Relaxed point defects in Er2RhSi3 (Fmmm)

Each is one defect in a periodic cell, named by the atoms that it adds and removes. Nearby atoms may have rearranged, and its site needn't be the most stable one. Unless it was free, the lattice is the bulk crystal's, which may come from another functional.

One Er vacancy (Er23Rh12Si36), relaxed in r2SCAN+rVV10:
71
Lattice="0 -6.9935 -7.8412 12.1156 6.9935 0 24.2311 13.987 15.6824" pbc="T T T"
Rh 8.078 -2.328 -5.954
Si 14.125 1.164 -5.868
Er 2.007 -3.497 -3.921
Er 8.085 0 -3.948
Si 2.009 -1.164 -1.974
Si 6.058 -1.17 -1.98
Si 6.058 1.17 -1.98
Si 10.1 1.17 -1.983
Si 14.131 1.17 -1.983
Si 8.077 2.334 -1.968
Si 16.154 2.334 -1.968
Si 12.116 4.677 -1.954
Rh 16.153 4.666 -1.887
Rh 12.116 2.34 -1.844
Er 4.041 0 0
Er 8.074 0 0
Er 6.058 3.497 0
Er 10.079 3.496 0
Er 14.152 3.496 0
Rh 12.116 2.34 1.844
Rh 4.037 2.328 1.887
Rh 16.153 4.666 1.887
Si 8.077 2.334 1.968
Si 16.154 2.334 1.968
Si 12.116 4.677 1.954
Si 10.107 5.829 1.974
Si 14.125 5.829 1.974
Si 18.174 5.823 1.98
Si 18.174 8.164 1.98
Si 22.215 8.163 1.983
Si 26.247 8.163 1.983
Er 6.058 3.497 3.921
Er 10.108 3.497 3.921
Er 14.123 3.497 3.921
Er 12.116 6.993 3.937
Er 16.146 6.993 3.894
Er 20.201 6.993 3.948
Si 10.1 5.823 5.858
Si 14.131 5.823 5.858
Si 18.173 5.823 5.861
Si 18.173 8.164 5.861
Si 22.222 8.158 5.868
Si 26.24 8.158 5.868
Si 24.231 9.31 5.887
Si 20.193 11.653 5.873
Si 28.27 11.653 5.873
Rh 20.194 9.321 5.954
Rh 24.231 11.647 5.997
Rh 32.309 11.659 5.954
Er 12.116 6.993 7.841
Er 16.157 6.993 7.841
Er 20.191 6.993 7.841
Er 18.173 10.49 7.841
Er 22.195 10.491 7.841
Er 26.268 10.491 7.841
Rh 20.194 9.321 9.728
Rh 24.231 11.647 9.685
Si 24.231 9.31 9.795
Si 20.193 11.653 9.809
Si 28.27 11.653 9.809
Si 22.215 12.817 9.825
Si 26.247 12.817 9.825
Si 30.288 12.817 9.821
Si 30.288 15.157 9.821
Si 34.338 15.151 9.815
Er 24.231 13.987 11.745
Er 18.173 10.49 11.762
Er 22.224 10.49 11.762
Er 28.262 13.987 11.789
Si 22.222 12.823 13.709
Rh 28.268 16.315 13.796
